Relaxed crystal structures

FeGaB (Cmmm), relaxed in r2SCAN:
{"group": "Cmmm", "cell": {"a": 2.898, "b": 16.293, "c": 2.794}, "sites": [["Fe", "4i", 0, 0.1794, 0], ["Ga", "4j", 0, 0.4244, 0.5], ["B", "4j", 0, 0.2791, 0.5]]}

FeGaB (Cmcm), relaxed in r2SCAN:
{"group": "Cmcm", "cell": {"a": 2.9, "b": 208.916, "c": 2.916}, "sites": [["Fe", "4c", 0, 0.4947, 0.25], ["Fe", "4c", 0, 0.0129, 0.25], ["Fe", "4c", 0, 0.9765, 0.25], ["Fe", "4c", 0, 0.5311, 0.25], ["Fe", "4c", 0, 0.4583, 0.25], ["Fe", "4c", 0, 0.0493, 0.25], ["Fe", "4c", 0, 0.9401, 0.25], ["Fe", "4c", 0, 0.5675, 0.25], ["Fe", "4c", 0, 0.4219, 0.25], ["Fe", "4c", 0, 0.0857, 0.25], ["Fe", "4c", 0, 0.9037, 0.25], ["Fe", "4c", 0, 0.6038, 0.25], ["Fe", "4c", 0, 0.3855, 0.25], ["B", "4c", 0, 0.0024, 0.25], ["B", "4c", 0, 0.4842, 0.25], ["B", "4c", 0, 0.5206, 0.25], ["B", "4c", 0, 0.966, 0.25], ["B", "4c", 0, 0.0388, 0.25], ["B", "4c", 0, 0.4478, 0.25], ["B", "4c", 0, 0.557, 0.25], ["B", "4c", 0, 0.9296, 0.25], ["B", "4c", 0, 0.0752, 0.25], ["B", "4c", 0, 0.4115, 0.25], ["B", "4c", 0, 0.5934, 0.25], ["B", "4c", 0, 0.8931, 0.25], ["B", "4c", 0, 0.1115, 0.25], ["Ga", "4c", 0, 0.1224, 0.25], ["Ga", "4c", 0, 0.1344, 0.25], ["Ga", "4c", 0, 0.3564, 0.25], ["Ga", "4c", 0, 0.1537, 0.25], ["Ga", "4c", 0, 0.3362, 0.25], ["Ga", "4c", 0, 0.1739, 0.25], ["Ga", "4c", 0, 0.3159, 0.25], ["Ga", "4c", 0, 0.1943, 0.25], ["Ga", "4c", 0, 0.2956, 0.25], ["Ga", "4c", 0, 0.2145, 0.25], ["Ga", "4c", 0, 0.2754, 0.25], ["Ga", "4c", 0, 0.2347, 0.25], ["Ga", "4c", 0, 0.2551, 0.25]]}

FeGaB (Pmmm), relaxed in r2SCAN:
{"group": "Pmmm", "cell": {"a": 2.874, "b": 2.842, "c": 16.559}, "sites": [["Fe", "1a", 0, 0, 0], ["Fe", "2s", 0.5, 0, 0.1456], ["Fe", "1d", 0.5, 0, 0.5], ["B", "2t", 0.5, 0.5, 0.0525], ["B", "2r", 0, 0.5, 0.1104], ["Ga", "2r", 0, 0.5, 0.2501], ["Ga", "2r", 0, 0.5, 0.3996]]}

FeGaB (P2/c), relaxed in r2SCAN:
{"group": "P2/c", "cell": {"a": 4.173, "b": 46.533, "c": 4.198, "beta": 90.1}, "sites": [["Fe", "2e", 0, 0.0169, 0.25], ["Fe", "2e", 0, 0.1785, 0.25], ["Fe", "2e", 0, 0.855, 0.25], ["Fe", "2f", 0.5, 0.145, 0.25], ["Fe", "2f", 0.5, 0.8214, 0.25], ["Fe", "2f", 0.5, 0.9831, 0.25], ["Fe", "4g", 0.25, 0.0639, 0], ["Fe", "4g", 0.25, 0.0978, 0.5], ["Fe", "4g", 0.25, 0.2261, 0.0009], ["Ga", "4g", 0.2503, 0.2606, 0.508], ["Ga", "4g", 0.2504, 0.313, 0.4399], ["Ga", "4g", 0.2498, 0.3471, 0.9384], ["Ga", "4g", 0.25, 0.3986, 0.0693], ["Ga", "4g", 0.2499, 0.4321, 0.5692], ["Ga", "4g", 0.2501, 0.4834, 0.4295], ["B", "2e", 0, 0.1319, 0.25], ["B", "2e", 0, 0.8079, 0.25], ["B", "2e", 0, 0.9703, 0.25], ["B", "2f", 0.5, 0.0297, 0.25], ["B", "2f", 0.5, 0.1921, 0.25], ["B", "2f", 0.5, 0.8681, 0.25], ["B", "4g", 0.25, 0.0512, 0.5], ["B", "4g", 0.25, 0.1106, 0], ["B", "4g", 0.25, 0.2123, 0.4998]]}

FeGaB (P-6m2), relaxed in r2SCAN:
{"group": "P-6m2", "cell": {"a": 2.969, "c": 8.854}, "sites": [["Fe", "2g", 0, 0, 0.1448], ["Ga", "2h", "1/3", "2/3", 0.3607], ["B", "1c", "1/3", "2/3", 0], ["B", "1e", "2/3", "1/3", 0]]}

FeGaB (R-3m), relaxed in r2SCAN:
{"group": "R-3m", "cell": {"a": 2.969, "c": 26.501}, "sites": [["Fe", "6c", 0, 0, 0.0484], ["Ga", "6c", 0, 0, 0.4536], ["B", "6c", 0, 0, 0.333]]}

FeGaB (Pnma), relaxed in r2SCAN:
{"group": "Pnma", "cell": {"a": 5.876, "b": 3.199, "c": 6.484}, "sites": [["Ga", "4c", 0.0092, 0.25, 0.67], ["Fe", "4c", 0.1633, 0.25, 0.0447], ["B", "4c", 0.8081, 0.25, 0.1499]]}

FeGaB (I41/amd), relaxed in r2SCAN:
{"group": "I4_1/amd", "origin": 1, "cell": {"a": 2.857, "c": 32.191}, "sites": [["Fe", "8e", 0, 0, 0.4099], ["Ga", "8e", 0, 0, 0.0384], ["B", "8e", 0, 0, 0.1102]]}
